Relaxed point defects in Ni2Si3 (P63/mmc)

Each is one defect in a periodic cell, named by the atoms that it adds and removes. Nearby atoms may have rearranged, and its site needn't be the most stable one. Unless it was free, the lattice is the bulk crystal's, which may come from another functional.

One interstitial Cl atom (ClNi28Si42), relaxed in r2SCAN with the lattice free:
71
Lattice="-7.3671 -6.4121 -0.0105 -9.2076 3.2044 0.0039 -0.0011 -0.0172 -11.1453" pbc="T T T"
Si -14.728 -2.112 -10.463
Si -9.224 -5.328 -10.43
Si -11.039 -2.123 -10.407
Si -7.38 -2.14 -10.406
Si -3.666 -2.122 -10.421
Si -9.211 1.069 -10.388
Si -5.514 1.053 -10.401
Ni -11.056 -4.271 -9.577
Ni -7.368 -4.279 -9.598
Ni -12.893 -1.05 -9.59
Ni -5.522 -1.073 -9.575
Ni -1.843 -1.044 -9.572
Ni -9.203 -1.053 -9.548
Ni -7.356 2.157 -9.525
Si -9.23 -3.184 -8.474
Si -11.027 0.031 -8.462
Si -12.843 -3.206 -8.416
Si -5.522 -3.171 -8.424
Si -7.365 -0.012 -8.424
Si -3.688 0.007 -8.423
Si -0.051 0.005 -8.408
Ni -11.043 -4.288 -7.199
Ni -7.454 -4.219 -7.222
Ni -9.22 -1.086 -7.175
Ni -5.516 -1.084 -7.196
Ni -1.86 -1.066 -7.191
Ni -12.786 -1.03 -7.212
Ni -7.374 2.084 -7.175
Si -14.73 -2.117 -6.898
Si -9.233 -5.385 -6.34
Si -11.012 -2.2 -6.322
Si -7.36 -2.081 -6.324
Si -3.695 -2.1 -6.313
Si -9.283 1.026 -6.331
Si -5.462 1.029 -6.34
Si -7.625 -4.095 -4.953
Si -7.375 1.779 -5.008
Si -11.028 -4.303 -4.872
Si -9.231 -1.085 -4.851
Si -5.521 -1.085 -4.875
Si -1.853 -1.061 -4.875
Si -12.61 -0.906 -4.935
Cl -14.721 -1.84 -4.662
Ni -9.154 -5.361 -3.991
Ni -11.083 -2.187 -3.972
Ni -7.359 -2.113 -3.969
Ni -3.69 -2.125 -3.968
Ni -9.273 1.028 -3.988
Ni -5.476 1.02 -4.004
Si -3.671 0.009 -2.789
Ni -7.364 2.163 -2.824
Si -9.219 -3.191 -2.737
Si -7.368 -0.11 -2.721
Si -11.047 0.015 -2.706
Si -12.735 -3.197 -2.578
Si -0.152 0.022 -2.576
Si -5.51 -3.054 -2.494
Ni -9.273 -5.296 -1.58
Ni -14.724 -2.067 -1.619
Ni -11.005 -2.083 -1.556
Ni -7.411 -2.114 -1.552
Ni -3.635 -2.067 -1.564
Ni -5.501 1.047 -1.559
Ni -9.212 1.073 -1.547
Si -7.378 -4.264 -0.756
Si -12.881 -1.03 -0.753
Si -11.083 -4.225 -0.725
Si -5.528 -1.066 -0.725
Si -9.201 -1.024 -0.684
Si -1.811 -1.018 -0.718
Si -7.354 2.18 -0.589
